Relaxed structures from a DFT study of H on N's site at the threading screw (c-type) dislocation in GaN (P63mc)

They can include metastable forms and reference structures, such as a clean host or a free molecule. Learned potentials proposed many of the starting structures, and made any amorphous part.

The defect in the dipole's cell (Ga336HN335, charge +2, net moment 2 μB), relaxed in r2SCAN:
672
Lattice="17.5781 -19.2567 2.5678 20.6375 19.2567 -2.5087 0 0 10.3674" pbc="T T T"
N 15.395 13.287 -1.367
N 16.971 10.531 -1.329
N 23.314 10.565 -1.315
N 24.9 13.328 -1.299
N 20.142 10.551 -1.244
N 18.556 13.308 -1.179
N 21.728 13.323 -1.162
N 23.303 16.091 -0.99
Ga 13.752 8.701 -0.902
Ga 26.522 8.729 -0.914
N 20.133 16.079 -0.942
Ga 15.355 11.443 -0.78
Ga 15.347 5.955 -0.652
Ga 24.914 6.001 -0.706
Ga 16.945 8.702 -0.676
Ga 23.327 8.732 -0.681
Ga 24.927 11.474 -0.744
Ga 20.137 8.718 -0.601
Ga 18.542 11.456 -0.611
Ga 21.734 11.469 -0.601
Ga 16.95 14.197 -0.552
Ga 18.541 5.966 -0.51
Ga 21.729 5.982 -0.524
Ga 20.136 14.209 -0.454
Ga 23.326 14.218 -0.511
Ga 23.316 3.25 -0.357
Ga 16.952 3.218 -0.327
Ga 20.137 3.23 -0.282
N 4.261 3.236 -0.242
Ga 18.542 16.952 -0.23
Ga 21.716 16.962 -0.221
Ga 12.213 0.476 0.001
Ga 15.385 0.471 -0.016
Ga 18.561 0.473 0.002
Ga 21.729 0.49 0.011
Ga 24.893 0.514 -0.03
N 32.822 3.211 -0.021
N 7.503 3.227 0.077
Ga 2.639 2.287 0.236
N 9.31 0.322 0.279
Ga 23.378 -2.263 0.406
Ga 5.831 2.282 0.367
Ga 34.471 2.265 0.375
N 31.236 5.976 0.434
Ga 13.83 -2.286 0.466
N 9.052 5.952 0.518
N 28.271 -3.158 0.563
Ga 31.265 2.266 0.64
N 29.614 3.253 0.581
Ga 26.588 -2.215 0.656
N 10.618 8.705 0.714
N 29.658 8.733 0.705
Ga 24.98 -5.017 0.805
N 8.96 -3.153 0.767
N 10.733 3.217 0.827
Ga 32.873 5.023 0.817
N 29.794 -5.951 0.85
N 7.433 -5.927 0.906
Ga 12.248 -5.039 0.888
Ga 10.653 -2.275 0.9
Ga 9.05 2.398 0.886
Ga 7.394 5.036 0.887
N 28.06 5.975 0.882
N 12.22 5.948 0.985
N 26.484 8.736 1.042
Ga 10.652 -7.778 1.12
Ga 26.566 -7.783 1.105
N 13.791 8.7 1.054
Ga 28.152 -5.006 1.237
N 31.436 -3.208 1.195
N 24.888 5.976 1.25
Ga 8.984 7.783 1.166
N 15.393 11.438 1.173
N 24.9 11.499 1.211
Ga 9.067 -4.998 1.348
N 5.821 -3.166 1.314
N 26.433 3.243 1.29
Ga 29.714 5.045 1.267
N 15.371 5.926 1.304
N 16.964 8.689 1.277
N 23.308 8.729 1.272
N 18.554 11.465 1.342
N 13.797 3.146 1.439
Ga 10.581 5.039 1.404
N 18.548 5.936 1.444
N 21.723 5.951 1.431
N 20.137 8.709 1.352
N 21.725 11.483 1.353
N 16.977 14.222 1.402
N 23.311 14.253 1.443
Ga 7.479 -7.776 1.479
Ga 29.74 -7.793 1.474
N 34.55 -3.185 1.54
Ga 28.115 7.809 1.51
N 20.14 14.237 1.499
Ga 29.812 -2.302 1.627
H 29.338 0.243 1.621
Ga 28.051 2.269 1.64
N 16.965 3.17 1.629
N 23.31 3.185 1.599
Ga 12.164 7.793 1.552
Ga 31.352 -5.065 1.727
N 7.18 -0.379 1.687
N 20.14 3.183 1.673
Ga 13.758 10.537 1.667
Ga 26.523 10.567 1.697
N 18.549 16.992 1.725
N 21.717 17.002 1.734
Ga 5.878 -5.039 1.777
N 4.18 -0.394 1.811
Ga 26.52 5.095 1.781
Ga 15.349 7.788 1.848
Ga 24.925 7.825 1.826
Ga 7.402 -2.276 1.889
N 1.048 -0.412 1.855
N 33.008 -0.404 1.875
N 36.12 -0.419 1.923
N 15.399 0.402 1.941
Ga 13.754 5.038 1.876
Ga 16.955 10.526 1.903
Ga 23.333 10.564 1.917
Ga 15.377 13.249 1.868
Ga 24.929 13.317 1.929
N 12.242 0.321 1.964
N 18.568 0.422 1.957
N 21.732 0.434 1.969
N 24.915 0.41 1.954
Ga 18.545 7.794 1.998
Ga 21.737 7.809 1.991
Ga 20.142 10.548 1.988
N 29.955 -0.419 2.08
Ga 12.222 2.254 2.055
Ga 16.949 5.047 2.098
Ga 23.332 5.07 2.063
Ga 18.548 13.286 2.052
Ga 21.736 13.302 2.069
N 18.621 -16.023 2.25
Ga 4.252 -2.285 2.192
Ga 32.951 -2.312 2.186
N 2.632 2.35 2.192
Ga 20.14 5.057 2.156
Ga 23.323 16.054 2.239
N 15.408 -16.029 2.297
N 17.005 -2.334 2.273
N 20.195 -2.325 2.266
Ga 8.785 0.359 2.31
Ga 15.378 2.296 2.317
Ga 24.918 2.337 2.255
N 34.463 2.338 2.336
N 5.818 2.372 2.317
Ga 20.133 16.04 2.288
N 13.826 -2.35 2.42
N 23.393 -2.321 2.369
Ga 18.553 2.305 2.395
Ga 21.731 2.322 2.393
N 17.007 -13.29 2.494
N 20.218 -13.287 2.511
N 18.607 -5.072 2.483
N 21.805 -5.066 2.545
N 13.795 -13.292 2.632
N 18.61 -10.55 2.602
N 17.008 -7.813 2.622
N 20.21 -7.809 2.619
N 15.411 -5.077 2.572
N 26.612 -2.349 2.635
Ga 2.614 0.461 2.594
Ga 5.713 0.471 2.601
N 31.264 2.37 2.609
N 23.43 -13.292 2.701
N 15.403 -10.553 2.67
N 21.817 -10.549 2.69
Ga 13.849 -0.455 2.746
Ga 16.991 -0.453 2.696
Ga 20.147 -0.446 2.705
Ga 23.272 -0.431 2.746
Ga 34.561 0.44 2.694
Ga 31.555 0.506 2.729
Ga 37.689 0.454 2.669
Ga 17.025 -16.973 2.799
N 13.809 -7.811 2.778
N 23.409 -7.807 2.769
N 12.222 -5.077 2.842
N 25 -5.073 2.762
N 7.435 5.042 2.841
N 32.85 5.073 2.774
N 25.016 -10.552 2.931
N 12.202 -10.536 2.885
N 10.666 -2.364 2.87
N 8.981 2.228 2.855
Ga 18.602 -3.205 2.977
Ga 21.776 -3.199 3.029
Ga 26.157 -0.583 2.976
Ga 4.207 3.212 2.984
Ga 15.422 -14.227 3.112
Ga 18.61 -14.221 3.057
N 10.609 -7.769 3.077
N 26.598 -7.803 3.061
Ga 15.436 -3.212 3.056
Ga 10.806 -0.501 3.08
N 9.032 7.766 3.124
Ga 21.795 -14.221 3.153
Ga 17.016 -11.472 3.228
Ga 20.201 -11.468 3.241
Ga 17.02 -5.965 3.196
Ga 20.197 -5.958 3.187
N 28.184 -5.067 3.194
Ga 24.949 -3.223 3.223
Ga 32.892 3.201 3.202
N 29.633 4.997 3.225
Ga 15.426 -8.722 3.328
Ga 18.609 -8.716 3.253
Ga 21.791 -8.713 3.331
Ga 23.372 -5.958 3.33
N 9.012 -4.98 3.31
Ga 12.293 -3.231 3.338
Ga 7.378 3.167 3.295
Ga 13.828 -11.472 3.367
Ga 23.383 -11.469 3.412
N 7.435 -7.751 3.436
N 29.783 -7.798 3.431
Ga 13.847 -5.973 3.368
N 10.629 4.975 3.368
Ga 12.238 -8.707 3.55
N 12.204 7.759 3.509
N 28.069 7.782 3.467
Ga 24.97 -8.716 3.556
Ga 26.549 -5.968 3.645
N 29.9 -2.55 3.56
N 27.953 2.134 3.613
N 13.788 10.536 3.623
Ga 10.653 -11.464 3.651
Ga 10.652 -5.938 3.71
N 31.418 -5.099 3.677
N 5.847 -4.976 3.735
N 26.466 5.022 3.734
Ga 8.98 5.93 3.745
Ga 31.286 5.927 3.663
N 26.489 10.559 3.652
Ga 28.18 -3.261 3.802
N 7.429 -2.159 3.85
Ga 29.631 3.139 3.753
N 13.797 4.993 3.833
N 15.376 7.77 3.804
N 24.897 7.796 3.78
N 15.374 13.31 3.821
Ga 9.063 -8.696 3.878
Ga 28.148 -8.715 3.894
N 21.725 7.795 3.943
Ga 10.572 8.702 3.942
Ga 29.702 8.709 3.932
N 16.965 10.54 3.856
N 20.139 10.554 3.941
N 23.314 10.561 3.87
N 24.897 13.326 3.885
Ga 9.066 -3.165 3.98
N 12.251 2.189 4.004
Ga 10.604 3.169 4.05
N 23.303 5.037 4.015
N 18.552 7.783 3.95
N 18.546 13.317 4.006
N 21.723 13.324 4.023
Ga 29.748 -5.974 4.071
Ga 7.477 -5.933 4.134
N 32.975 -2.278 4.138
N 4.257 -2.232 4.147
Ga 29.767 -0.71 4.069
N 16.965 5.015 4.052
N 20.137 5.029 4.109
Ga 28.115 5.954 4.114
N 24.86 2.266 4.207
Ga 12.161 5.945 4.213
N 20.118 16.085 4.243
N 23.295 16.092 4.195
N 15.382 2.249 4.27
N 18.554 2.266 4.348
N 21.72 2.276 4.346
Ga 13.752 8.705 4.282
Ga 26.524 8.72 4.271
Ga 15.347 11.456 4.403
Ga 24.927 11.471 4.439
Ga 31.391 -3.323 4.457
Ga 5.892 -3.18 4.541
N 2.651 0.502 4.547
N 5.845 0.538 4.531
Ga 26.52 3.215 4.477
Ga 15.348 5.958 4.532
Ga 24.924 5.98 4.48
Ga 16.943 8.708 4.508
Ga 23.331 8.725 4.503
N 37.683 0.492 4.623
Ga 20.136 8.72 4.583
Ga 18.539 11.461 4.573
Ga 21.733 11.469 4.583
Ga 16.937 14.21 4.631
N 13.758 -0.502 4.7
N 16.964 -0.49 4.65
N 20.142 -0.483 4.658
N 23.295 -0.475 4.698
N 31.322 0.398 4.683
N 34.506 0.477 4.65
Ga 13.757 3.212 4.668
Ga 18.541 5.969 4.674
Ga 21.731 5.982 4.66
Ga 20.13 14.212 4.73
Ga 23.323 14.218 4.673
N 17.02 -16.917 4.756
Ga 34.53 -3.234 4.766
N 26.341 -0.49 4.833
Ga 23.318 3.252 4.823
N 18.59 -3.228 4.932
Ga 7.479 -0.405 4.931
Ga 28.007 0.439 4.865
N 4.254 3.242 4.941
Ga 16.953 3.219 4.857
Ga 20.136 3.231 4.903
N 18.611 -14.174 5.011
N 15.383 -3.231 5.012
N 21.794 -3.224 4.984
N 10.427 -0.353 5.038
Ga 18.522 16.957 4.956
Ga 21.707 16.963 4.963
N 15.41 -14.18 5.067
N 21.81 -14.17 5.107
N 20.207 -5.966 5.141
Ga 1.063 -0.463 5.087
Ga 4.252 -0.453 5.05
Ga 32.916 -0.513 5.119
N 17.008 -11.443 5.181
N 20.212 -11.44 5.194
N 18.609 -8.705 5.206
N 17 -5.968 5.15
N 24.998 -3.228 5.18
Ga 36.101 -0.477 5.157
Ga 12.194 0.483 5.207
Ga 15.377 0.472 5.173
Ga 18.552 0.474 5.189
Ga 21.708 0.49 5.207
Ga 24.818 0.553 5.242
N 32.811 3.204 5.161
N 13.804 -11.446 5.322
N 15.402 -8.707 5.282
N 21.814 -8.708 5.285
N 13.791 -5.964 5.323
N 23.412 -5.967 5.286
N 12.155 -3.203 5.3
N 7.495 3.231 5.26
N 23.416 -11.455 5.367
N 9.243 0.418 5.406
Ga 2.635 2.289 5.42
Ga 15.431 -16.055 5.524
Ga 18.611 -16.048 5.478
N 12.196 -8.708 5.506
N 25.015 -8.717 5.513
Ga 16.998 -2.285 5.502
Ga 20.179 -2.28 5.495
N 10.605 -11.476 5.608
N 26.613 -5.955 5.604
Ga 23.36 -2.267 5.591
Ga 5.822 2.289 5.555
Ga 34.465 2.262 5.557
N 31.226 5.951 5.619
Ga 17.016 -13.302 5.723
Ga 20.198 -13.296 5.741
N 10.587 -5.939 5.668
Ga 18.603 -5.039 5.714
Ga 13.818 -2.285 5.651
N 29.551 3.173 5.723
N 9.053 5.952 5.703
Ga 18.607 -10.546 5.832
N 9.019 -8.706 5.834
Ga 20.2 -7.792 5.85
Ga 15.421 -5.042 5.803
Ga 21.787 -5.034 5.776
N 28.224 -3.163 5.751
Ga 31.25 2.231 5.784
Ga 13.834 -13.304 5.859
Ga 23.381 -13.307 5.927
Ga 15.422 -10.551 5.899
Ga 21.793 -10.547 5.919
N 28.196 -8.724 5.851
Ga 17.015 -7.795 5.852
Ga 26.527 -2.277 5.889
N 10.62 8.71 5.898
N 29.655 8.724 5.888
Ga 13.829 -7.798 6.008
Ga 23.384 -7.792 6
N 29.783 -5.947 6.029
Ga 24.964 -5.032 6.003
N 8.944 -3.15 5.955
N 10.736 3.216 6.023
Ga 32.871 5.012 6.005
Ga 12.235 -10.555 6.113
N 7.429 -5.93 6.089
Ga 12.239 -5.034 6.073
Ga 10.631 -2.271 6.114
Ga 9.041 2.397 6.079
Ga 7.392 5.039 6.071
N 28.062 5.958 6.066
Ga 24.977 -10.554 6.16
N 12.221 5.949 6.169
N 13.792 8.703 6.237
N 26.486 8.727 6.226
Ga 10.649 -7.781 6.304
Ga 26.563 -7.787 6.291
Ga 28.144 -5.008 6.422
N 31.35 -3.148 6.398
N 26.483 3.169 6.44
Ga 29.706 5 6.428
N 24.896 5.956 6.431
Ga 8.985 7.785 6.35
N 15.389 11.448 6.356
N 24.901 11.493 6.394
Ga 9.061 -4.999 6.533
N 5.816 -3.167 6.499
N 15.371 5.924 6.488
N 16.963 8.691 6.461
N 20.137 8.708 6.536
N 23.312 8.721 6.456
N 18.554 11.467 6.525
N 21.726 11.48 6.536
N 13.797 3.14 6.628
Ga 10.583 5.039 6.594
N 18.549 5.935 6.628
N 21.726 5.949 6.614
N 16.977 14.229 6.584
N 23.312 14.251 6.627
Ga 7.477 -7.78 6.663
Ga 29.738 -7.789 6.658
N 34.515 -3.166 6.723
Ga 12.165 7.794 6.736
Ga 28.116 7.796 6.694
N 20.141 14.237 6.683
Ga 29.712 -2.193 6.801
N 16.967 3.168 6.814
N 23.326 3.184 6.781
Ga 31.322 -5.035 6.907
N 7.167 -0.379 6.865
N 28.207 0.365 6.875
Ga 28.121 2.314 6.937
N 20.147 3.18 6.858
Ga 26.526 5.054 6.937
Ga 13.758 10.54 6.851
Ga 26.523 10.559 6.88
N 18.554 16.995 6.908
N 21.721 17.002 6.917
Ga 5.875 -5.039 6.961
N 1.031 -0.41 7.041
N 4.171 -0.393 7
Ga 15.348 7.787 7.032
Ga 24.93 7.811 7.007
Ga 15.373 13.26 7.049
Ga 7.393 -2.264 7.078
N 32.88 -0.375 7.084
N 36.075 -0.412 7.113
N 15.401 0.396 7.128
N 18.576 0.42 7.143
Ga 13.753 5.035 7.06
Ga 16.953 10.53 7.086
Ga 23.334 10.558 7.099
Ga 24.929 13.311 7.112
N 12.232 0.293 7.154
N 21.759 0.427 7.161
N 24.948 0.426 7.182
Ga 12.227 2.229 7.246
Ga 23.334 5.066 7.248
Ga 18.545 7.794 7.181
Ga 21.738 7.807 7.174
Ga 20.142 10.547 7.171
Ga 18.548 13.287 7.235
N 29.455 -0.267 7.309
Ga 16.949 5.046 7.282
Ga 20.142 5.055 7.34
Ga 21.736 13.3 7.252
N 18.617 -16.022 7.434
Ga 4.248 -2.285 7.375
Ga 32.907 -2.292 7.373
N 2.625 2.35 7.376
Ga 23.325 16.052 7.421
N 15.403 -16.031 7.48
N 17.009 -2.337 7.456
N 20.2 -2.326 7.451
N 23.403 -2.318 7.548
Ga 8.801 0.345 7.502
Ga 15.38 2.291 7.501
Ga 24.935 2.337 7.452
N 34.446 2.345 7.516
N 5.809 2.373 7.504
Ga 20.136 16.04 7.471
N 13.83 -2.363 7.601
Ga 18.558 2.303 7.579
Ga 21.743 2.315 7.574
N 17.005 -13.291 7.678
N 20.217 -13.284 7.695
N 18.609 -5.072 7.667
N 21.808 -5.062 7.73
N 13.79 -13.298 7.816
N 18.61 -10.55 7.786
N 17.009 -7.815 7.805
N 20.212 -7.807 7.803
N 15.414 -5.082 7.756
Ga 2.605 0.462 7.778
Ga 5.718 0.469 7.784
N 31.222 2.429 7.779
N 23.43 -13.288 7.884
N 15.403 -10.557 7.853
N 21.818 -10.545 7.874
N 26.626 -2.315 7.85
Ga 13.841 -0.465 7.925
Ga 16.996 -0.455 7.879
Ga 20.166 -0.445 7.888
Ga 23.343 -0.43 7.932
Ga 26.569 -0.399 7.944
Ga 34.497 0.449 7.878
Ga 37.665 0.455 7.852
Ga 31.373 0.557 7.88
Ga 17.021 -16.973 7.983
N 13.81 -7.821 7.961
N 23.414 -7.797 7.955
N 12.23 -5.096 8.024
N 25.007 -5.04 7.958
N 8.964 2.261 8.043
N 7.425 5.057 8.025
N 32.849 5.079 7.961
N 12.197 -10.547 8.069
N 25.018 -10.546 8.115
N 10.681 -2.426 8.069
Ga 18.609 -14.22 8.241
N 26.603 -7.788 8.247
Ga 15.44 -3.215 8.239
Ga 18.607 -3.205 8.161
Ga 21.79 -3.192 8.211
Ga 4.202 3.213 8.168
Ga 15.42 -14.228 8.296
Ga 21.794 -14.217 8.337
N 10.609 -7.779 8.26
Ga 10.716 -0.544 8.274
N 9.032 7.77 8.307
Ga 17.016 -11.473 8.412
Ga 20.202 -11.465 8.425
Ga 18.611 -8.715 8.437
Ga 17.023 -5.966 8.38
Ga 20.202 -5.955 8.37
N 28.205 -5.042 8.381
Ga 24.984 -3.162 8.415
Ga 32.877 3.203 8.384
N 29.637 5.048 8.39
Ga 15.428 -8.726 8.512
Ga 21.795 -8.708 8.514
Ga 23.384 -5.943 8.513
N 9.01 -5.001 8.492
Ga 12.306 -3.252 8.53
Ga 7.374 3.181 8.469
Ga 13.827 -11.476 8.551
Ga 23.384 -11.464 8.596
N 7.434 -7.76 8.62
N 29.785 -7.79 8.615
Ga 13.852 -5.983 8.55
N 10.627 4.976 8.553
Ga 12.238 -8.715 8.732
Ga 24.974 -8.708 8.74
N 12.203 7.757 8.693
N 28.068 7.8 8.65
Ga 10.648 -11.478 8.832
Ga 26.557 -5.946 8.824
N 29.917 -2.409 8.775
Ga 31.291 5.952 8.842
N 13.791 10.531 8.807
N 26.489 10.565 8.835
Ga 10.656 -5.947 8.892
N 31.409 -5.07 8.855
N 5.847 -4.986 8.919
N 27.954 2.324 8.87
N 26.452 5.063 8.895
Ga 8.977 5.932 8.926
Ga 28.195 -3.226 8.962
N 7.434 -2.183 9.035
Ga 29.649 3.239 9.005
N 13.794 4.99 9.017
N 15.376 7.767 8.987
N 24.893 7.81 8.961
Ga 9.063 -8.704 9.061
Ga 28.15 -8.709 9.077
N 18.554 7.779 9.133
N 21.725 7.795 9.127
Ga 10.572 8.702 9.125
Ga 29.704 8.718 9.116
Ga 9.078 -3.186 9.154
N 12.238 2.181 9.192
Ga 10.566 3.15 9.194
N 16.965 5.013 9.236
N 23.303 5.039 9.202
Ga 29.752 -5.967 9.261
Ga 7.477 -5.942 9.317
N 32.991 -2.26 9.319
N 4.261 -2.236 9.33
N 20.137 5.027 9.293
Ga 28.108 5.978 9.291
Ga 29.727 -0.624 9.402
N 24.872 2.286 9.405
Ga 12.157 5.941 9.396
N 15.38 2.249 9.454
N 18.555 2.265 9.532
N 21.723 2.276 9.527
Ga 31.402 -3.295 9.63
Ga 5.893 -3.19 9.722
N 2.66 0.501 9.73
N 5.875 0.523 9.721
Ga 26.483 3.304 9.698
N 16.973 -0.491 9.834
N 20.156 -0.482 9.842
N 31.311 0.433 9.846
N 34.506 0.488 9.824
N 37.686 0.493 9.804
Ga 13.75 3.209 9.847
N 17.011 -16.917 9.939
N 13.776 -0.508 9.883
N 23.323 -0.475 9.885
N 26.49 -0.43 9.93
Ga 34.536 -3.23 9.952
N 18.598 -3.227 10.116
Ga 7.514 -0.44 10.094
Ga 27.967 0.765 10.137
N 18.609 -14.175 10.195
N 15.392 -3.233 10.195
N 21.808 -3.219 10.169
Ga 4.263 -0.457 10.229
N 15.408 -14.181 10.251
N 21.806 -14.168 10.291
N 17.005 -5.968 10.334
N 20.212 -5.963 10.324
Ga 1.067 -0.463 10.268
Ga 32.917 -0.501 10.285
Ga 36.102 -0.473 10.335
N 10.501 -0.431 10.262
N 17.009 -11.443 10.365
N 20.212 -11.438 10.378
N 18.611 -8.704 10.39
N 25.035 -3.194 10.377
N 13.806 -11.444 10.505
N 15.406 -8.708 10.466
N 21.817 -8.702 10.468
N 13.798 -5.968 10.507
N 23.422 -5.956 10.47
N 12.179 -3.22 10.492
N 23.414 -11.448 10.55
Ga 15.422 -16.058 10.707
Ga 18.605 -16.049 10.662
N 12.201 -8.703 10.688
N 25.018 -8.713 10.696
Ga 17.005 -2.285 10.685
Ga 20.189 -2.279 10.676
N 10.61 -11.458 10.788
N 26.625 -5.949 10.783
Ga 17.014 -13.302 10.907
Ga 20.195 -13.295 10.924
N 10.593 -5.94 10.851
Ga 18.607 -5.038 10.897
Ga 13.834 -13.302 11.043
Ga 18.607 -10.546 11.016
N 9.021 -8.7 11.017
N 28.197 -8.723 11.034
Ga 17.017 -7.795 11.036
Ga 20.202 -7.79 11.033
Ga 15.425 -5.043 10.986
Ga 21.793 -5.031 10.958
Ga 23.376 -13.3 11.111
Ga 15.424 -10.55 11.083
Ga 21.792 -10.543 11.103
Ga 13.834 -7.798 11.192
Ga 23.388 -7.786 11.181
Ga 24.977 -10.551 11.342
Ga 12.24 -10.547 11.296
